Relaxed structures: ScZn2Te3F

In ScZn2Te3F, every F atom was replaced by H or Cl. Each began in the structure of ScZn2Te3F, and the atoms and the lattice relaxed within its symmetry.

ScZn2Te3H (P-6m2), held on the lattice of ScZn2Te3F, relaxed in PBEsol:
{"group": "P-6m2", "cell": {"a": 3.931, "c": 10.794}, "sites": [["H", "1b", 0, 0, 0.5], ["Sc", "1f", "2/3", "1/3", 0.5], ["Te", "1e", "2/3", "1/3", 0], ["Te", "2h", "1/3", "2/3", 0.3136], ["Zn", "2g", 0, 0, 0.1571]]}
